Relaxed structures: I-4 ZnAl2Te4(100) on P63mc ZnS(10-10) [4H polytype]

2 cells of ZnAl2Te4(100) on 3 of ZnS(10-10), with [001] along [1-210]; the film is strained by +3.4% and −3.8% in the plane and +0.8% along its normal. The learned potential PET-MAD placed the film on the substrate, for up to three pairs of terminations. DFT then relaxed up to 6 Å on each side of the interface, with the rest of the substrate held and the rest of the film rigid, and the same atoms of each slab alone.

The interface (24 Al, 72 S, 48 Te and 84 Zn atoms), relaxed in r2SCAN+rVV10:
228
Lattice="11.3877 0 0 0 12.425 0 0 0 53.76" pbc="T T F"
S 3.791 0.62 6.931
S 7.587 0.62 6.931
S 11.383 0.62 6.931
Zn -0.001 2.664 7.611
Zn 3.795 2.664 7.611
Zn 7.591 2.664 7.611
Zn 1.893 12.233 7.991
Zn 5.689 12.233 7.991
Zn 9.485 12.233 7.991
S 1.896 9.954 8.062
S 5.692 9.954 8.062
S 9.488 9.954 8.062
S 1.896 3.836 8.156
S 5.692 3.836 8.156
S 9.488 3.836 8.156
Zn 1.893 6.008 8.736
Zn 5.689 6.008 8.736
Zn 9.485 6.008 8.736
Zn 3.795 9.543 9.205
Zn 7.59 9.543 9.205
Zn 11.386 9.543 9.205
S 3.792 7.029 9.313
S 7.588 7.029 9.313
S 11.384 7.029 9.313
S 1.897 0.694 10.308
S 5.692 0.694 10.308
S 9.488 0.694 10.308
Zn 1.897 2.979 10.441
Zn 5.693 2.979 10.441
Zn 9.489 2.979 10.441
S -0.001 3.869 11.451
S 3.795 3.869 11.451
S 7.591 3.869 11.451
Zn 0 6.196 11.523
Zn 3.796 6.196 11.523
Zn 7.592 6.196 11.523
S 0 10.081 11.484
S 3.795 10.081 11.484
S 7.591 10.081 11.484
Zn -0.001 12.41 11.46
Zn 3.795 12.41 11.46
Zn 7.591 12.41 11.46
S 1.898 6.989 12.565
S 5.694 6.989 12.565
S 9.49 6.989 12.565
Zn 1.898 9.319 12.565
Zn 5.694 9.319 12.565
Zn 9.49 9.319 12.565
S 0 0.776 13.66
S 3.796 0.776 13.66
S 7.592 0.776 13.66
Zn 0 3.107 13.66
Zn 3.796 3.107 13.66
Zn 7.592 3.107 13.66
S 1.898 3.886 14.756
S 5.694 3.886 14.756
S 9.49 3.886 14.756
Zn 1.898 6.209 14.756
Zn 5.694 6.209 14.756
Zn 9.49 6.209 14.756
S 1.898 10.098 14.756
S 5.694 10.098 14.756
S 9.49 10.098 14.756
Zn 1.898 12.422 14.756
Zn 5.694 12.422 14.756
Zn 9.49 12.422 14.756
S 0 6.989 15.852
S 3.796 6.989 15.852
S 7.592 6.989 15.852
Zn 0 9.319 15.852
Zn 3.796 9.319 15.852
Zn 7.592 9.319 15.852
S 1.898 0.776 16.948
S 5.694 0.776 16.948
S 9.49 0.776 16.948
Zn 1.898 3.107 16.948
Zn 5.694 3.107 16.948
Zn 9.49 3.107 16.948
S 0 3.886 18.044
S 3.796 3.886 18.044
S 7.592 3.886 18.044
Zn 0 6.209 18.044
Zn 3.796 6.209 18.044
Zn 7.592 6.209 18.044
S 0 10.098 18.044
S 3.796 10.098 18.044
S 7.592 10.098 18.044
Zn 0 12.422 18.044
Zn 3.796 12.422 18.044
Zn 7.592 12.422 18.044
S 1.898 6.989 19.139
S 5.694 6.989 19.139
S 9.49 6.989 19.139
Zn 1.898 9.319 19.139
Zn 5.694 9.319 19.139
Zn 9.49 9.319 19.139
S 0 0.776 20.235
S 3.796 0.776 20.235
S 7.592 0.776 20.235
Zn 0 3.107 20.235
Zn 3.796 3.107 20.235
Zn 7.592 3.107 20.235
Zn 9.491 0.01 21.305
S 1.898 3.869 21.325
S 5.691 3.866 21.306
S 9.492 3.86 21.322
Zn 1.904 6.194 21.343
Zn 5.703 6.187 21.327
Zn 9.486 6.183 21.338
S 5.699 10.087 21.344
S 9.491 10.101 21.342
Zn 1.894 12.418 21.294
Zn 5.695 12.417 21.283
S 1.87 10.084 21.37
Zn 3.793 9.208 22.341
Zn 7.614 9.189 22.355
Zn 11.34 9.213 22.428
S 3.816 6.926 22.456
S 7.588 6.912 22.463
S 11.384 6.93 22.453
S 1.879 0.824 23.512
S 5.7 0.821 23.495
S 9.49 0.816 23.53
Zn 1.893 3.332 23.614
Zn 5.681 3.305 23.578
Zn 9.5 3.314 23.61
Zn 3.792 12.248 24.072
Zn 7.587 12.207 24.1
Zn -0.001 12.221 24.162
S 7.603 10.022 24.597
S 3.795 10.073 24.638
S 7.577 3.768 24.707
Zn 3.865 6.03 24.73
Zn 11.381 6.059 24.709
S 11.312 10.05 24.733
S 3.805 3.75 24.752
S -0.001 3.771 24.768
Zn 7.569 6.053 24.751
Zn 1.871 8.944 25.133
Zn 5.697 8.909 25.168
S 1.944 6.859 25.697
S 9.477 6.83 25.782
Zn 9.42 9.039 25.766
S 5.704 6.863 25.887
Te 0.216 0.79 28.197
Te 8.585 3.954 28.169
Te 8.517 10.254 28.165
Te 0.069 7.104 28.479
Al 10.131 11.645 29.645
Al 9.984 5.386 29.708
Al 1.108 1.963 30.247
Zn 7.799 2.76 30.211
Zn 7.774 8.856 30.182
Al 1.05 8.117 30.509
Te 3.133 0.733 31.33
Te 5.734 3.963 31.374
Te 3.174 6.934 31.381
Te 5.773 10.176 31.355
Te 8.826 0.711 31.451
Te 0.061 3.936 31.476
Te 0.029 10.224 31.528
Te 8.805 6.931 31.55
Al 4.434 2.353 32.97
Zn 1.633 5.444 32.994
Al 7.216 5.436 32.98
Al 4.461 8.57 32.98
Zn 1.636 11.698 33.009
Al 7.263 11.667 32.961
Te 0.065 0.875 34.428
Te 8.79 3.844 34.409
Te 0.065 7.087 34.428
Te 8.79 10.057 34.409
Te 5.754 0.718 34.551
Te 3.102 3.944 34.575
Te 5.754 6.931 34.551
Te 3.102 10.156 34.575
Al 1.578 2.345 36.008
Zn 7.279 2.342 36.008
Al 10.124 5.453 35.998
Al 1.578 8.557 36.008
Zn 7.279 8.555 36.008
Al 10.124 11.666 35.998
Te 3.096 0.738 37.435
Te 3.096 6.95 37.435
Te 5.759 3.981 37.454
Te 5.759 10.193 37.454
Te 8.796 0.837 37.602
Te 0.06 3.824 37.577
Te 8.796 7.05 37.602
Te 0.06 10.037 37.577
Al 4.43 2.347 39.024
Zn 1.585 5.449 39.034
Al 7.272 5.451 39.034
Al 4.43 8.559 39.024
Zn 1.585 11.661 39.034
Al 7.272 11.663 39.034
Te 0.065 0.875 40.48
Te 8.79 3.844 40.461
Te 0.065 7.087 40.48
Te 8.79 10.057 40.461
Te 5.754 0.718 40.603
Te 3.102 3.944 40.628
Te 5.754 6.931 40.603
Te 3.102 10.156 40.628
Zn 7.303 2.349 42.042
Al 10.136 5.443 42.04
Zn 7.303 8.561 42.042
Al 10.136 11.655 42.04
Al 1.565 2.337 42.059
Al 1.565 8.55 42.059
Te 3.146 0.843 43.528
Te 5.723 3.855 43.544
Te 3.146 7.056 43.528
Te 5.723 10.068 43.544
Te 0.053 3.821 43.639
Te 0.053 10.034 43.639
Te 8.828 0.851 43.668
Te 8.828 7.063 43.668
Al 6.79 5.865 44.714
Al 6.79 12.078 44.714
Zn 2.091 5.039 44.777
Zn 2.091 11.252 44.777
Al 4.358 2.384 45.359
Al 4.358 8.596 45.359
Te 5.901 0.818 46.749
Te 5.901 7.03 46.749
Te 2.925 3.866 46.831
Te 2.925 10.078 46.831

The strained slab of I-4 ZnAl2Te4(100) alone (24 Al, 48 Te and 12 Zn atoms), relaxed in r2SCAN+rVV10:
84
Lattice="11.3877 0 0 0 12.425 0 0 0 32" pbc="T T F"
Te 8.591 3.935 6.677
Te 8.59 10.148 6.677
Te 0.203 0.756 6.771
Te 0.202 6.968 6.77
Al 10.035 5.405 8.145
Al 10.035 11.618 8.145
Zn 7.784 2.736 8.725
Zn 7.784 8.948 8.725
Al 1.056 1.935 8.802
Al 1.056 8.148 8.801
Te 3.119 0.736 9.836
Te 3.118 6.949 9.836
Te 5.74 3.977 9.867
Te 5.739 10.189 9.868
Te 8.836 0.731 9.991
Te 0.029 3.958 9.968
Te 8.836 6.943 9.991
Te 0.03 10.17 9.967
Al 4.431 2.353 11.458
Zn 1.612 5.449 11.48
Al 7.249 5.462 11.452
Al 4.431 8.565 11.458
Zn 1.612 11.662 11.48
Al 7.249 11.674 11.452
Te 0.058 0.876 12.909
Te 8.783 3.845 12.89
Te 0.058 7.088 12.909
Te 8.783 10.058 12.89
Te 5.746 0.719 13.032
Te 5.746 6.932 13.032
Te 3.095 3.945 13.057
Te 3.095 10.157 13.057
Al 1.571 2.346 14.489
Zn 7.272 2.344 14.489
Al 10.117 5.455 14.479
Al 1.571 8.558 14.489
Zn 7.272 8.556 14.489
Al 10.117 11.667 14.479
Te 3.089 0.739 15.916
Te 5.752 3.982 15.935
Te 3.089 6.952 15.916
Te 5.752 10.194 15.935
Te 8.789 0.839 16.083
Te 0.053 3.826 16.058
Te 8.789 7.051 16.083
Te 0.053 10.038 16.058
Al 4.423 2.348 17.505
Zn 1.578 5.45 17.515
Al 7.265 5.452 17.515
Al 4.423 8.561 17.505
Zn 1.578 11.662 17.515
Al 7.265 11.665 17.515
Te 8.783 3.845 18.942
Te 8.783 10.058 18.942
Te 0.058 0.876 18.961
Te 0.058 7.088 18.961
Te 5.746 0.719 19.084
Te 3.095 3.945 19.109
Te 5.746 6.932 19.084
Te 3.095 10.157 19.109
Al 1.558 2.339 20.54
Zn 7.296 2.35 20.523
Al 10.129 5.444 20.521
Al 1.558 8.551 20.54
Zn 7.296 8.563 20.523
Al 10.129 11.657 20.521
Te 3.138 0.845 22.009
Te 5.715 3.857 22.025
Te 3.138 7.057 22.009
Te 5.715 10.069 22.025
Te 8.82 0.852 22.149
Te 0.046 3.823 22.12
Te 8.82 7.065 22.149
Te 0.046 10.035 22.12
Al 6.783 5.867 23.195
Al 6.783 12.079 23.195
Zn 2.084 5.04 23.258
Zn 2.084 11.253 23.258
Al 4.351 2.385 23.84
Al 4.351 8.598 23.84
Te 5.894 0.819 25.23
Te 5.894 7.031 25.23
Te 2.918 3.867 25.312
Te 2.918 10.08 25.312
